Relaxed structures from a DFT study of interstitial Ga inside the layer in free-standing monolayer GaS

They can include metastable forms and reference structures, such as a clean host or a free molecule. Learned potentials proposed many of the starting structures, and made any amorphous part.

A slab (Ga73S72, charge +1), relaxed in rev-vdW-DF2:
145
Lattice="21.6599 0 0 -10.83 18.7581 0 0 0 21" pbc="T T F"
S -1.805 5.332 8.078
S -8.92 17.654 8.081
S 5.309 17.654 8.078
S 3.625 2.078 8.174
S 7.227 2.086 8.169
S 10.825 2.085 8.169
S 14.428 2.077 8.174
S 1.807 5.224 8.175
S 5.417 5.21 8.174
S 9.026 5.212 8.171
S 12.635 5.21 8.174
S 16.244 5.223 8.174
S 3.615 8.34 8.169
S 7.223 8.335 8.171
S 10.829 8.334 8.171
S 14.436 8.339 8.169
S -3.619 8.36 8.174
S 0.01 8.36 8.174
S -5.413 11.463 8.163
S -1.805 11.468 8.168
S 1.803 11.463 8.164
S 5.415 11.456 8.169
S 9.026 11.461 8.175
S 12.637 11.456 8.169
S -7.203 14.569 8.175
S -3.605 14.586 8.168
S -0.005 14.586 8.168
S 3.594 14.568 8.174
S 7.209 14.58 8.175
S 10.842 14.579 8.174
S -5.389 17.711 8.174
S -1.804 17.713 8.163
S 1.78 17.711 8.174
S 0.014 2.09 8.254
S 18.042 2.088 8.258
S 9.027 17.7 8.255
Ga -1.8 3.342 9.218
Ga 7.035 18.645 9.217
Ga -10.644 18.651 9.217
Ga 7.24 0.006 9.266
Ga 10.811 0.005 9.265
Ga 5.434 3.13 9.267
Ga 9.026 3.132 9.266
Ga 12.619 3.129 9.267
Ga 1.857 3.154 9.278
Ga 16.197 3.153 9.279
Ga -3.624 6.29 9.261
Ga 0.015 6.291 9.261
Ga 3.623 6.265 9.267
Ga 7.225 6.254 9.267
Ga 10.827 6.254 9.267
Ga 14.429 6.264 9.267
Ga -1.805 9.395 9.265
Ga 1.821 9.392 9.266
Ga 5.422 9.374 9.266
Ga 9.026 9.373 9.267
Ga 12.63 9.374 9.266
Ga 16.23 9.392 9.266
Ga -3.61 12.504 9.263
Ga 0.001 12.504 9.263
Ga 3.606 12.484 9.266
Ga 7.216 12.487 9.267
Ga 10.836 12.487 9.267
Ga 14.445 12.484 9.266
Ga -8.998 15.598 9.261
Ga -5.4 15.622 9.265
Ga -1.805 15.632 9.263
Ga 1.791 15.622 9.265
Ga 5.388 15.599 9.261
Ga 9.026 15.572 9.278
Ga -7.178 18.751 9.261
Ga 3.569 18.751 9.261
Ga 19.851 1.043 10.509
Ga 7.241 0.006 11.725
Ga 10.81 0.006 11.725
Ga 5.434 3.13 11.729
Ga 9.026 3.133 11.728
Ga 12.619 3.13 11.729
Ga 1.856 3.154 11.728
Ga 16.198 3.153 11.728
Ga -3.625 6.292 11.733
Ga 0.016 6.293 11.733
Ga 3.624 6.265 11.729
Ga 7.225 6.254 11.729
Ga 10.827 6.254 11.729
Ga 14.429 6.264 11.729
Ga -1.805 9.396 11.724
Ga 1.822 9.393 11.725
Ga 5.422 9.374 11.728
Ga 9.026 9.373 11.729
Ga 12.629 9.374 11.728
Ga 16.229 9.392 11.725
Ga -3.61 12.504 11.725
Ga 0.001 12.504 11.725
Ga 3.606 12.483 11.725
Ga 7.216 12.487 11.729
Ga 10.835 12.486 11.729
Ga 14.445 12.483 11.725
Ga -8.997 15.596 11.733
Ga -5.399 15.622 11.724
Ga -1.805 15.632 11.725
Ga 1.79 15.622 11.724
Ga 5.387 15.596 11.733
Ga 9.026 15.573 11.728
Ga -7.176 18.751 11.733
Ga 3.567 18.751 11.733
Ga -1.8 3.344 11.801
Ga -10.642 18.649 11.798
Ga 7.033 18.644 11.8
S 0.016 2.09 12.761
S 3.627 2.076 12.825
S 7.228 2.084 12.824
S 10.825 2.084 12.824
S 14.426 2.076 12.825
S 18.041 2.089 12.758
S 1.807 5.227 12.824
S 5.418 5.211 12.822
S 9.026 5.211 12.824
S 12.634 5.21 12.822
S 16.244 5.226 12.825
S 3.615 8.341 12.825
S 7.222 8.335 12.825
S 10.829 8.335 12.825
S 14.437 8.34 12.825
S -3.619 8.363 12.816
S 0.01 8.363 12.817
S -5.412 11.464 12.827
S -1.805 11.469 12.821
S 1.803 11.464 12.827
S 5.413 11.456 12.825
S 9.026 11.46 12.822
S 12.638 11.456 12.825
S -7.201 14.567 12.817
S -3.604 14.585 12.821
S -0.005 14.585 12.821
S 3.591 14.567 12.817
S 7.206 14.579 12.824
S 10.845 14.578 12.825
S -5.387 17.71 12.817
S -1.804 17.712 12.827
S 1.778 17.71 12.816
S 9.027 17.699 12.76
S -1.805 5.344 12.922
S -8.911 17.649 12.919
S 5.299 17.648 12.921

A slab (Ga73S72, net moment 1 μB), relaxed in rev-vdW-DF2:
145
Lattice="21.6599 0 0 -10.83 18.7581 0 0 0 21" pbc="T T F"
S -0.002 2.17 8.095
S -1.815 5.236 8.142
S 1.813 5.237 8.14
S -8.923 17.674 8.079
S 8.92 17.672 8.078
S 3.642 2.075 8.2
S 7.234 2.08 8.175
S 10.83 2.088 8.158
S 14.425 2.08 8.174
S 18.016 2.073 8.2
S 5.421 5.218 8.17
S 9.027 5.217 8.165
S 12.632 5.217 8.166
S 16.238 5.217 8.171
S -3.616 8.338 8.169
S 0 8.331 8.174
S 3.615 8.339 8.168
S 7.224 8.345 8.166
S 10.83 8.347 8.165
S 14.435 8.345 8.166
S -5.41 11.459 8.162
S -1.803 11.455 8.163
S 1.802 11.455 8.163
S 5.41 11.459 8.161
S 9.024 11.474 8.166
S 12.635 11.474 8.166
S -7.196 14.583 8.18
S -3.601 14.58 8.177
S 0 14.579 8.165
S 3.601 14.58 8.177
S 7.195 14.582 8.181
S 10.829 14.598 8.166
S -5.376 17.704 8.152
S -1.795 17.709 8.166
S 1.796 17.709 8.165
S 5.376 17.703 8.152
Ga 10.827 18.753 8.926
Ga 1.831 3.143 9.246
Ga 19.825 3.141 9.248
Ga 3.661 0 9.306
Ga 10.83 0.005 9.252
Ga 17.999 -0.001 9.306
Ga 5.446 3.142 9.271
Ga 9.035 3.133 9.258
Ga 12.625 3.133 9.259
Ga 16.213 3.14 9.272
Ga -0.001 6.24 9.253
Ga -3.61 6.255 9.26
Ga 3.609 6.256 9.259
Ga 7.226 6.263 9.259
Ga 10.83 6.263 9.257
Ga 14.434 6.263 9.259
Ga -5.418 9.381 9.26
Ga -1.807 9.374 9.259
Ga 1.806 9.374 9.258
Ga 5.417 9.381 9.26
Ga 9.027 9.39 9.258
Ga 12.632 9.39 9.258
Ga -7.21 12.497 9.262
Ga -3.605 12.493 9.259
Ga 0 12.495 9.257
Ga 3.605 12.493 9.259
Ga 7.209 12.497 9.262
Ga 10.829 12.513 9.261
Ga -9.012 15.624 9.251
Ga -5.394 15.64 9.269
Ga -1.797 15.626 9.26
Ga 1.797 15.626 9.26
Ga 5.394 15.64 9.269
Ga 9.01 15.624 9.252
Ga -3.595 18.749 9.261
Ga 3.595 18.749 9.261
Ga 1.319 0.469 11.101
Ga 20.348 0.463 11.108
Ga 10.831 0.006 11.709
Ga 5.462 3.149 11.726
Ga 9.041 3.138 11.717
Ga 12.621 3.138 11.718
Ga 16.201 3.148 11.727
Ga 1.854 3.194 11.704
Ga 19.808 3.19 11.705
Ga 0.001 6.244 11.723
Ga -3.617 6.262 11.724
Ga 3.619 6.264 11.723
Ga 7.232 6.271 11.718
Ga 10.831 6.268 11.717
Ga 14.43 6.27 11.719
Ga -5.42 9.384 11.719
Ga -1.806 9.37 11.717
Ga 1.807 9.37 11.716
Ga 5.42 9.384 11.719
Ga 9.031 9.4 11.719
Ga 12.631 9.399 11.718
Ga -7.21 12.502 11.719
Ga -3.599 12.481 11.718
Ga 0 12.488 11.718
Ga 3.6 12.481 11.718
Ga 7.21 12.501 11.719
Ga 10.831 12.541 11.721
Ga -5.374 15.611 11.735
Ga -1.79 15.619 11.72
Ga 1.79 15.619 11.72
Ga 5.374 15.611 11.735
Ga -8.996 15.672 11.713
Ga 8.994 15.67 11.714
Ga -3.541 18.751 11.725
Ga 3.542 18.751 11.725
Ga -6.965 18.693 11.812
Ga 6.968 18.693 11.811
S 0.003 2.061 12.701
S 3.668 2.094 12.802
S 7.253 2.083 12.814
S 10.831 2.086 12.813
S 14.409 2.083 12.815
S 17.994 2.092 12.805
S -1.816 5.244 12.849
S 1.819 5.247 12.85
S 5.432 5.231 12.816
S 9.032 5.222 12.81
S 12.63 5.222 12.81
S 16.229 5.23 12.817
S -3.617 8.343 12.812
S 0.001 8.329 12.805
S 3.618 8.343 12.812
S 7.23 8.352 12.811
S 10.831 8.352 12.81
S 14.431 8.352 12.811
S -1.799 11.446 12.815
S 1.799 11.446 12.815
S -5.411 11.46 12.817
S 5.411 11.459 12.817
S 9.029 11.485 12.81
S 12.631 11.485 12.81
S -7.203 14.584 12.798
S -3.581 14.557 12.815
S 0 14.568 12.816
S 3.581 14.557 12.816
S 7.202 14.583 12.799
S 10.83 14.643 12.785
S -8.879 17.714 12.829
S -1.762 17.703 12.818
S 1.764 17.703 12.819
S 8.879 17.712 12.833
S -5.234 17.652 12.922
S 5.236 17.652 12.922

A slab (Ga73S72, charge -1), relaxed in rev-vdW-DF2:
145
Lattice="21.6599 0 0 -10.83 18.7581 0 0 0 21" pbc="T T F"
S 18.079 2.242 8.034
S 5.293 17.611 8.035
S -1.785 5.262 8.132
S 3.578 14.547 8.134
S 10.85 14.571 8.117
S -9.001 17.708 8.117
S 9.066 17.691 8.121
S 0.022 2.125 8.197
S 3.624 2.085 8.173
S 7.233 2.082 8.167
S 10.843 2.073 8.163
S 14.457 2.073 8.152
S 1.811 5.232 8.184
S 5.423 5.208 8.17
S 9.037 5.203 8.166
S 12.651 5.204 8.163
S 16.256 5.254 8.175
S 3.613 8.335 8.163
S 7.226 8.33 8.171
S 10.838 8.326 8.167
S 14.439 8.349 8.16
S -3.611 8.354 8.184
S 0.002 8.352 8.177
S 5.399 11.447 8.184
S -5.422 11.472 8.163
S -1.816 11.469 8.17
S 1.793 11.455 8.178
S 9.031 11.45 8.175
S 12.63 11.46 8.171
S 7.194 14.55 8.197
S -7.229 14.595 8.178
S -3.621 14.591 8.163
S -0.015 14.581 8.185
S -5.415 17.721 8.171
S -1.817 17.71 8.16
S 1.772 17.683 8.176
Ga 17.96 0.05 8.951
Ga 16.269 3.144 9.228
Ga 12.603 15.65 9.246
Ga 3.606 18.727 9.228
Ga 0.006 0.018 9.253
Ga 1.832 3.145 9.275
Ga 5.427 3.121 9.26
Ga 9.043 3.117 9.256
Ga 12.659 3.112 9.25
Ga -1.775 3.156 9.32
Ga 7.231 6.246 9.259
Ga 10.847 6.241 9.256
Ga -3.569 6.258 9.267
Ga -0.013 6.265 9.268
Ga 3.619 6.259 9.265
Ga 14.447 6.269 9.259
Ga -5.422 9.391 9.259
Ga -1.804 9.391 9.267
Ga 1.81 9.376 9.262
Ga 5.414 9.368 9.265
Ga 9.035 9.37 9.261
Ga 12.637 9.381 9.26
Ga -3.621 12.512 9.259
Ga -0.01 12.499 9.268
Ga 3.594 12.511 9.269
Ga 7.216 12.472 9.276
Ga 10.83 12.529 9.257
Ga 14.432 12.511 9.257
Ga -5.424 15.636 9.257
Ga -1.819 15.631 9.26
Ga 1.821 15.592 9.268
Ga 5.408 15.593 9.325
Ga 9.012 15.615 9.252
Ga -7.241 18.746 9.256
Ga -0.011 18.744 9.259
Ga -3.611 18.755 9.259
Ga 19.174 0.911 11.025
Ga 6.993 17.332 11.023
Ga 0.069 0.024 11.7
Ga 7.225 -0.001 11.717
Ga 5.437 3.123 11.719
Ga 9.055 3.115 11.716
Ga 12.685 3.098 11.709
Ga 16.321 3.122 11.69
Ga 1.847 3.159 11.729
Ga 7.237 6.243 11.718
Ga 10.855 6.233 11.716
Ga -3.588 6.293 11.738
Ga 0.016 6.316 11.736
Ga 3.627 6.264 11.722
Ga 14.455 6.262 11.714
Ga -1.809 9.401 11.727
Ga 1.809 9.376 11.716
Ga 5.414 9.361 11.722
Ga 9.039 9.363 11.719
Ga 12.638 9.376 11.717
Ga 16.229 9.403 11.717
Ga -3.629 12.516 11.72
Ga -0.021 12.498 11.728
Ga 3.563 12.46 11.737
Ga 7.212 12.454 11.731
Ga 10.831 12.518 11.724
Ga 14.427 12.514 11.714
Ga -5.429 15.639 11.714
Ga -1.834 15.634 11.717
Ga 1.78 15.592 11.74
Ga 9.038 15.563 11.698
Ga 12.603 15.65 11.724
Ga -0.001 18.742 11.715
Ga 3.651 18.695 11.69
Ga -7.229 18.752 11.724
Ga -1.732 3.404 11.804
Ga 5.207 15.429 11.807
S 8.996 17.735 12.676
S 14.503 2.048 12.76
S 0.05 2.15 12.803
S 3.642 2.086 12.814
S 7.245 2.083 12.809
S 10.862 2.072 12.802
S 18.136 2.206 12.79
S 1.824 5.248 12.816
S 5.431 5.209 12.81
S 9.045 5.199 12.807
S 12.662 5.189 12.801
S 16.256 5.226 12.786
S 3.613 8.336 12.822
S 7.23 8.324 12.81
S 10.843 8.316 12.81
S 14.44 8.343 12.815
S -3.628 8.384 12.814
S 0.01 8.388 12.827
S 1.766 11.429 12.827
S 5.392 11.429 12.818
S 9.04 11.436 12.814
S -5.432 11.481 12.815
S -1.83 11.478 12.822
S 12.634 11.456 12.807
S 7.188 14.516 12.802
S -7.234 14.598 12.795
S -3.634 14.595 12.814
S -0.051 14.581 12.815
S 5.351 17.58 12.789
S -5.408 17.721 12.807
S -1.811 17.713 12.815
S 1.797 17.699 12.786
S 10.852 14.566 12.868
S -8.991 17.709 12.869
S -1.768 5.426 12.963
S 3.439 14.449 12.966
